Relaxed structures: CrCo7

Biaxial strain was applied to CrCo7 in the (001) plane. Positive strain is tensile. The atoms and the rest of the lattice relaxed, so that the only stress is the imposed one.

CrCo7 (P4/mmm), -3% biaxial strain in the (001) plane, spin-polarized, relaxed in PBEsol (VASP) (doubtful):
{"group": "P4/mmm", "cell": {"a": 4.753, "c": 3.558}, "sites": [["Co", "1c", 0.5, 0.5, 0], ["Co", "2f", 0, 0.5, 0], ["Co", "4k", 0.2501, 0.2501, 0.5], ["Cr", "1a", 0, 0, 0]]}

CrCo7 (P4/mmm), -3% biaxial strain in the (001) plane, spin-polarized, relaxed in r2SCAN (VASP) (doubtful):
{"group": "P4/mmm", "cell": {"a": 4.849, "c": 3.709}, "sites": [["Co", "1c", 0.5, 0.5, 0], ["Co", "2f", 0, 0.5, 0], ["Co", "4k", 0.2541, 0.2541, 0.5], ["Cr", "1a", 0, 0, 0]]}

CrCo7 (P4/mmm), -1.5% biaxial strain in the (001) plane, spin-polarized, relaxed in PBEsol (VASP) (doubtful):
{"group": "P4/mmm", "cell": {"a": 4.827, "c": 3.502}, "sites": [["Co", "1c", 0.5, 0.5, 0], ["Co", "2f", 0, 0.5, 0], ["Co", "4k", 0.2498, 0.2498, 0.5], ["Cr", "1a", 0, 0, 0]]}

CrCo7 (P4/mmm), -1.5% biaxial strain in the (001) plane, spin-polarized, relaxed in r2SCAN (VASP) (doubtful):
{"group": "P4/mmm", "cell": {"a": 4.924, "c": 3.646}, "sites": [["Co", "1c", 0.5, 0.5, 0], ["Co", "2f", 0, 0.5, 0], ["Co", "4k", 0.2548, 0.2548, 0.5], ["Cr", "1a", 0, 0, 0]]}

CrCo7 (P4/mmm), +1.5% biaxial strain in the (001) plane, spin-polarized, relaxed in PBEsol (VASP) (doubtful):
{"group": "P4/mmm", "cell": {"a": 4.974, "c": 3.385}, "sites": [["Co", "1c", 0.5, 0.5, 0], ["Co", "2f", 0, 0.5, 0], ["Co", "4k", 0.2495, 0.2495, 0.5], ["Cr", "1a", 0, 0, 0]]}

CrCo7 (P4/mmm), +1.5% biaxial strain in the (001) plane, spin-polarized, relaxed in r2SCAN (VASP) (doubtful):
{"group": "P4/mmm", "cell": {"a": 5.073, "c": 3.511}, "sites": [["Co", "1c", 0.5, 0.5, 0], ["Co", "2f", 0, 0.5, 0], ["Co", "4k", 0.2562, 0.2562, 0.5], ["Cr", "1a", 0, 0, 0]]}

CrCo7 (P4/mmm), +3% biaxial strain in the (001) plane, spin-polarized, relaxed in PBEsol (VASP) (doubtful):
{"group": "P4/mmm", "cell": {"a": 5.047, "c": 3.327}, "sites": [["Co", "1c", 0.5, 0.5, 0], ["Co", "2f", 0, 0.5, 0], ["Co", "4k", 0.2495, 0.2495, 0.5], ["Cr", "1a", 0, 0, 0]]}

CrCo7 (P4/mmm), +3% biaxial strain in the (001) plane, spin-polarized, relaxed in r2SCAN (VASP) (doubtful):
{"group": "P4/mmm", "cell": {"a": 5.148, "c": 3.428}, "sites": [["Co", "1c", 0.5, 0.5, 0], ["Co", "2f", 0, 0.5, 0], ["Co", "4k", 0.2564, 0.2564, 0.5], ["Cr", "1a", 0, 0, 0]]}

CrCo7 (P4/mmm), +3% biaxial strain in the (001) plane, other dimensions held, spin-polarized, relaxed in PBEsol (VASP) (doubtful):
{"group": "P4/mmm", "cell": {"a": 5.047, "c": 3.444}, "sites": [["Co", "1c", 0.5, 0.5, 0], ["Co", "2f", 0, 0.5, 0], ["Co", "4k", 0.25, 0.25, 0.5], ["Cr", "1a", 0, 0, 0]]}

CrCo7 (P4/mmm), +3% biaxial strain in the (001) plane, other dimensions held, spin-polarized, relaxed in r2SCAN (VASP) (doubtful):
{"group": "P4/mmm", "cell": {"a": 5.148, "c": 3.581}, "sites": [["Co", "1c", 0.5, 0.5, 0], ["Co", "2f", 0, 0.5, 0], ["Co", "4k", 0.257, 0.257, 0.5], ["Cr", "1a", 0, 0, 0]]}
